Relaxed surfaces of Fe2VGa (Fm-3m)

Miller indices refer to the conventional cell with roughly a = 5.7 Å. A slab's termination, or an adsorbate's site, needn't be the most stable one. Unless it was free, the lattice is the bulk crystal's, which may come from another functional.

A (110) slab (12 Fe, 6 Ga and 6 V atoms), relaxed in r2SCAN:
24
Lattice="4.1138 0 0 0 5.7461 0 0 0 24.8445" pbc="T T F"
Ga 0 0 7.207
Fe 2.057 1.42 7.243
Fe 2.057 4.326 7.243
V 0 2.873 7.469
V 2.057 0 9.322
Fe 0 1.426 9.334
Fe 0 4.32 9.334
Ga 2.057 2.873 9.358
Ga 0 0 11.41
Fe 2.057 1.426 11.39
V 0 2.873 11.394
Fe 2.057 4.32 11.39
Ga 2.057 2.873 13.435
V 2.057 0 13.451
Fe 0 1.447 13.455
Fe 0 4.299 13.455
Ga 0 0 15.486
Fe 2.057 1.447 15.511
V 0 2.873 15.523
Fe 2.057 4.299 15.511
V 2.057 0 17.375
Fe 0 1.453 17.601
Ga 2.057 2.873 17.638
Fe 0 4.293 17.601

A (311) slab (24 Fe, 12 Ga and 12 V atoms, net moment 1.9 μB), relaxed in r2SCAN:
48
Lattice="7.0669 0 0 -2.2774 7.8535 0 0 0 25.0728" pbc="T T F"
Ga -2.049 7.844 7.353
Fe -1.04 3.911 7.465
Fe 2.605 7.17 7.847
V 1.193 2.422 8.262
V 0.211 6.456 8.264
Fe 5.868 1.657 8.545
Fe 4.795 5.696 8.545
Ga 2.443 4.918 8.935
Ga 3.52 1.13 8.975
Fe 1.208 0.415 9.534
Fe 0.07 4.353 9.478
V 4.737 3.553 9.86
V 3.63 7.486 9.99
Fe 2.341 2.869 10.323
Fe 1.24 6.795 10.322
Ga -0.026 2.167 10.784
Ga -1.13 6.078 10.814
Fe 4.689 1.437 11.205
Fe 3.563 5.356 11.2
V 2.349 0.734 11.697
V 1.203 4.659 11.672
Fe 7.044 0.021 12.117
Fe 5.87 3.934 12.065
Ga 3.522 3.237 12.525
Ga 2.406 7.154 12.548
Fe 1.162 2.517 12.956
Fe 0.058 6.457 13.008
V 5.856 1.804 13.376
V 4.725 5.732 13.401
Fe 3.517 1.101 13.868
Fe 2.365 5.036 13.873
Ga 1.164 0.371 14.289
Ga -0.009 4.314 14.259
Fe 3.587 7.523 14.75
Fe 4.688 3.596 14.751
V 2.298 2.906 15.082
V 1.191 6.838 15.212
Fe -0.07 2.123 15.538
Fe -1.208 6.038 15.595
Ga 4.686 1.408 16.098
Ga 3.485 5.474 16.138
Fe 2.338 0.881 16.528
Fe 1.133 4.696 16.528
V 7.013 0.116 16.811
V 5.717 3.935 16.809
Fe 3.323 3.221 17.225
Fe -0.098 6.48 17.608
Ga 0.91 2.547 17.72

A (331) slab (32 Fe, 16 Ga and 16 V atoms, net moment 5.2 μB), relaxed in r2SCAN:
64
Lattice="4.1138 0 0 0 17.7224 0 0 0 25.2305" pbc="T T F"
V 2.057 16.482 7.452
Fe 0 0.103 7.678
Ga 2.057 1.508 7.835
Fe 2.057 8.949 7.779
Ga 0 10.369 7.892
Fe 2.057 11.679 8.218
Fe 0 2.783 8.252
V 2.057 4.138 8.812
V 0 13.031 8.787
Fe 0 5.551 8.909
Fe 2.057 14.355 8.962
Ga 0 15.767 9.187
Ga 2.057 6.894 9.261
Fe 0 8.336 9.451
Fe 2.057 17.234 9.564
V 0 0.918 9.984
V 2.057 9.803 9.959
Fe 2.057 2.272 10.297
Fe 0 11.16 10.295
Ga 0 3.675 10.64
Ga 2.057 12.538 10.648
Fe 0 13.951 10.939
Fe 2.057 5.066 10.966
V 0 6.477 11.279
V 2.057 15.353 11.282
Fe 2.057 7.865 11.596
Fe 0 16.729 11.58
Ga 0 9.248 11.915
Ga 2.057 0.393 11.958
Fe 0 1.785 12.284
Fe 2.057 10.651 12.29
V 2.057 3.201 12.617
V 0 12.063 12.613
Fe 0 4.614 12.94
Fe 2.057 13.48 12.946
Ga 2.057 6.017 13.315
Ga 0 14.872 13.272
Fe 0 7.4 13.634
Fe 2.057 16.258 13.651
V 0 17.635 13.948
V 2.057 8.788 13.951
Fe 2.057 1.314 14.291
Fe 0 10.199 14.264
Ga 0 2.727 14.582
Ga 2.057 11.59 14.59
Fe 2.057 4.105 14.935
Fe 0 12.993 14.934
V 2.057 14.347 15.247
V 0 5.462 15.271
Fe 0 15.753 15.667
Fe 2.057 6.928 15.779
Ga 0 8.371 15.97
Ga 2.057 17.22 16.044
Fe 0 0.91 16.269
Fe 2.057 9.714 16.321
V 2.057 2.234 16.443
V 0 11.126 16.419
Fe 0 3.586 17.012
Fe 2.057 12.482 16.978
Ga 2.057 4.896 17.338
Ga 0 13.757 17.396
Fe 0 6.316 17.452
Fe 2.057 15.162 17.552
V 0 16.505 17.778

A (111) slab (16 Fe, 8 Ga and 8 V atoms), relaxed in r2SCAN with the first 12 atoms held:
32
Lattice="4.1138 0 0 0 7.0669 0 0 0 27.1035" pbc="T T F"
Fe 2.057 1.109 11.461
Fe 0 4.643 11.461
Ga 0 2.277 12.297
Ga 2.057 5.811 12.297
Fe 2.057 3.445 13.134
Fe 0 6.979 13.134
V 2.057 1.08 13.97
V 0 4.614 13.97
Fe 0 2.248 14.806
Fe 2.057 5.782 14.806
Ga 2.057 3.416 15.642
Ga 0 6.95 15.642
V 0 2.375 7.431
V 2.057 5.908 7.431
Fe 2.057 3.454 8.176
Fe 0 6.987 8.176
Ga 2.057 1.141 8.911
Ga 0 4.675 8.911
Fe 0 2.318 9.755
Fe 2.057 5.851 9.755
V 2.057 3.475 10.666
V 0 7.009 10.666
Fe 2.057 1.045 16.472
Fe 0 4.578 16.472
V 0 2.224 17.273
V 2.057 5.757 17.273
Fe 2.057 3.377 18.253
Fe 0 6.911 18.253
Ga 2.057 1.043 18.972
Ga 0 4.577 18.972
Fe 0 2.218 19.644
Fe 2.057 5.752 19.644

A (210) slab (32 Fe, 16 Ga and 16 V atoms), relaxed in r2SCAN:
64
Lattice="5.8178 0 0 0 12.8809 0 0 0 24.9411" pbc="T T F"
Ga 0 10.306 7.35
V 2.909 10.461 7.417
Fe 1.457 8.301 7.891
Fe 4.36 8.301 7.891
Fe 1.596 2.062 7.989
Fe 4.222 2.062 7.989
Ga 2.909 0.006 8.535
Ga 0 6.32 8.472
V 0 0.074 8.601
V 2.909 6.431 8.637
Fe 1.471 4.389 9.119
Fe 4.347 4.389 9.119
Fe 1.481 10.935 9.215
Fe 4.337 10.935 9.215
V 0 8.969 9.89
Ga 2.909 8.993 9.877
Ga 0 2.52 9.956
V 2.909 2.511 9.992
Fe 1.431 0.559 10.529
Fe 4.387 0.559 10.529
Fe 1.465 7.007 10.456
Fe 4.353 7.007 10.456
V 0 5.063 11.131
Ga 2.909 5.052 11.135
Ga 0 11.497 11.196
V 2.909 11.526 11.191
Fe 1.447 9.563 11.804
Fe 4.371 9.563 11.804
Fe 1.46 3.133 11.882
Fe 4.358 3.133 11.882
Ga 0 7.622 12.439
V 2.909 7.622 12.436
V 0 1.189 12.505
Ga 2.909 1.189 12.503
Fe 1.449 5.678 13.06
Fe 4.369 5.678 13.06
Fe 1.462 12.128 13.138
Fe 4.356 12.128 13.138
Ga 2.909 10.194 13.745
V 2.909 3.747 13.811
Ga 0 3.758 13.807
V 0 10.166 13.751
Fe 1.478 8.252 14.412
Fe 4.34 8.252 14.412
Fe 1.444 1.804 14.486
Fe 4.374 1.804 14.486
V 0 6.3 14.95
Ga 2.909 6.291 14.985
Ga 0 12.698 15.065
V 2.909 12.722 15.051
Fe 1.428 10.757 15.727
Fe 4.39 10.757 15.727
Fe 1.438 4.422 15.822
Fe 4.38 4.422 15.822
V 0 2.38 16.305
V 2.909 8.737 16.341
Ga 0 8.804 16.407
Ga 2.909 2.49 16.47
Fe 1.313 6.748 16.953
Fe 4.505 6.748 16.953
Fe 1.452 0.51 17.05
Fe 4.366 0.51 17.05
V 0 11.23 17.525
Ga 2.909 11.385 17.591
